Relaxed structures: Ag(111) on N-ended Ti3AlN(001) (antiperovskite structure)

The metal film is strained to fit the substrate, and the learned potential PET-MAD placed it. DFT then relaxed the substrate's upper half and the film's two nearest planes, with the rest of the film rigid.

The substrate's slab alone (10 Al, 10 N and 30 Ti atoms), relaxed in r2SCAN+rVV10:
50
Lattice="4.1047 4.1047 0 -8.2094 12.3141 0 0 0 27.0406" pbc="T T F"
Al 0 0.001 5.521
Ti 2.052 2.053 5.5
Al 0 4.105 5.521
Ti -2.053 6.157 5.5
Ti 2.052 6.157 5.5
Al -4.104 8.21 5.521
Al 0 8.21 5.521
Ti -6.157 10.262 5.5
Ti -2.053 10.262 5.5
Al -4.104 12.315 5.521
Ti 0 2.052 7.528
N 2.052 2.052 7.528
Ti -2.052 4.105 7.528
Ti 2.052 4.105 7.528
Ti -4.105 6.157 7.528
N -2.052 6.157 7.528
Ti 0 6.157 7.528
N 2.052 6.157 7.528
Ti -2.052 8.209 7.528
N -6.157 10.262 7.528
Ti -4.105 10.262 7.528
N -2.052 10.262 7.528
Ti -6.157 12.314 7.528
Ti -2.052 12.314 7.528
Ti -4.105 14.367 7.528
Al 0 0 9.595
Ti 2.052 2.052 9.571
Al 0 4.105 9.595
Ti -2.053 6.157 9.571
Ti 2.052 6.157 9.571
Al -4.105 8.209 9.595
Al 0 8.209 9.595
Ti -6.157 10.262 9.571
Ti -2.053 10.262 9.571
Al -4.105 12.314 9.595
Ti 0 2.052 11.46
Ti -2.053 4.104 11.459
Ti 2.052 4.104 11.459
Ti -4.105 6.157 11.46
Ti 0 6.157 11.46
Ti -2.053 8.209 11.459
Ti -4.105 10.262 11.46
Ti -6.157 12.314 11.459
Ti -2.053 12.314 11.459
Ti -4.105 14.366 11.46
N 2.052 2.052 11.778
N -2.053 6.157 11.778
N 2.052 6.157 11.778
N -6.157 10.261 11.778
N -2.053 10.261 11.778

The strained film alone (48 Ag atoms), relaxed in r2SCAN+rVV10:
48
Lattice="4.1047 4.1047 0 -8.2094 12.3141 0 0 0 27.0406" pbc="T T F"
Ag -0.906 1.385 14.004
Ag 1.146 3.438 14.004
Ag -1.59 4.122 14.004
Ag 0.462 6.174 14.004
Ag -2.274 6.858 14.004
Ag -5.011 7.542 14.004
Ag -0.222 8.91 14.004
Ag -2.958 9.595 14.004
Ag -5.695 10.279 14.004
Ag -3.642 12.331 14.004
Ag -6.379 13.015 14.004
Ag -4.327 15.068 14.004
Ag -0.42 2.947 16.38
Ag 1.633 5 16.38
Ag -1.104 5.684 16.38
Ag -3.84 6.368 16.38
Ag 0.948 7.736 16.38
Ag -1.788 8.42 16.38
Ag -4.525 9.104 16.38
Ag -2.472 11.157 16.38
Ag -5.209 11.841 16.38
Ag -7.945 12.525 16.38
Ag -3.156 13.893 16.38
Ag -5.893 14.577 16.38
Ag 0.744 1.778 18.726
Ag 2.797 3.83 18.726
Ag 0.06 4.514 18.726
Ag -2.676 5.198 18.726
Ag 2.113 6.567 18.726
Ag -0.624 7.251 18.726
Ag -3.36 7.935 18.726
Ag -1.308 9.987 18.726
Ag -4.044 10.671 18.726
Ag -6.781 11.355 18.726
Ag -1.992 12.723 18.726
Ag -4.729 13.408 18.726
Ag -0.852 1.322 21.078
Ag 1.201 3.374 21.078
Ag -1.536 4.058 21.078
Ag 0.516 6.11 21.078
Ag -2.22 6.795 21.078
Ag -4.957 7.479 21.078
Ag -0.168 8.847 21.078
Ag -2.904 9.531 21.078
Ag -5.641 10.215 21.078
Ag -3.588 12.268 21.078
Ag -6.325 12.952 21.078
Ag -4.272 15.004 21.078
